Tetragonal Ba2Pt2Pd2As3 from first principles

Ba2Pt2Pd2As3 was modelled from Ca2Pt2Pd2P3 (I-4m2; itself a constructed crystal) by replacing Ca by Ba, then replacing P by As.

r2SCAN: meta-GGA DFT (our DFT code), gave the structure
HSE06: hybrid DFT (our DFT code), relaxed for itself
PBEsol: plane-wave DFT (our DFT code), relaxed for itself
PET-MAD-S 1.6: machine-learned potential, relaxed for itself

Computing times, on virtual CPUs of a shared AMD EPYC server
Method | k-points | One run
r2SCAN (our DFT code) | 8×8×8 | 2.8 min on 1 CPU
PBEsol (our DFT code) | 8×8×8 | 1.8 min on 1 CPU
r2SCAN+D3(BJ)-ATM (our DFT code) | 8×8×8 | 1.8 min on 1 CPU
OFR2 (VASP) | 8×8×8 | not given
HSE06 (our DFT code) | 8×8×8 | 1.7 min on 16 CPUs
HSE12s (our DFT code) | 8×8×8 | 1.9 min on 16 CPUs
PET-MAD-S 1.6 | n/a | under 1 s on 1 CPU
One run is the wall time to compute the 9-atom cell from scratch, at fixed geometry with those k-points, plus any analysis of its bands, orbitals and charges, which differs between methods.

HSE06 tends to make a metal's bands too wide and its moments too large, so a GGA is often nearer to measurement. The density of states is a broadened average over interpolated bands, and can be 20% or more from the value at the Fermi level itself.

Property | r2SCAN | HSE06 | PBEsol | PET-MAD-S 1.6
Formation energy (eV/atom) | −0.905 | −0.970 | −0.806 | −0.892
Volume per atom (Å³) | 22.12 | 21.98 | 21.43 | 22.04
Bulk modulus (GPa) | 95 | n/a | 100 | 91
Density of states at E_F (states/eV per atom) | 0.38 | 0.29 | 0.44 | n/a
Shear modulus (GPa) | 37 | n/a | 38 | 35
Debye temperature from elasticity (K) | 238 | n/a | 240 | 231
Highest phonon at Γ (cm⁻¹) | n/a | n/a | 229 | 216

It has no band gap in r2SCAN. It has none in HSE06 or HSE12s either.

At 0 K, PBEsol finds no imaginary vibration at the zone centre.

The crystal is tetragonal (I-4m2). Its primitive cell in extended XYZ format, in Å:
9
Lattice="0 -4.4274 0 -4.4274 0 0 2.2137 -2.2137 -10.1561" pbc="T T T"
As 0 -2.214 -5.078
As -2.214 -2.214 -1.419
As 0 -4.427 -8.737
Ba -2.214 -2.214 -7.521
Ba 0 -4.427 -2.635
Pd 0 -2.214 -0.01
Pd 0 -2.214 -10.146
Pt -2.214 -2.214 -3.937
Pt 0 -4.427 -6.219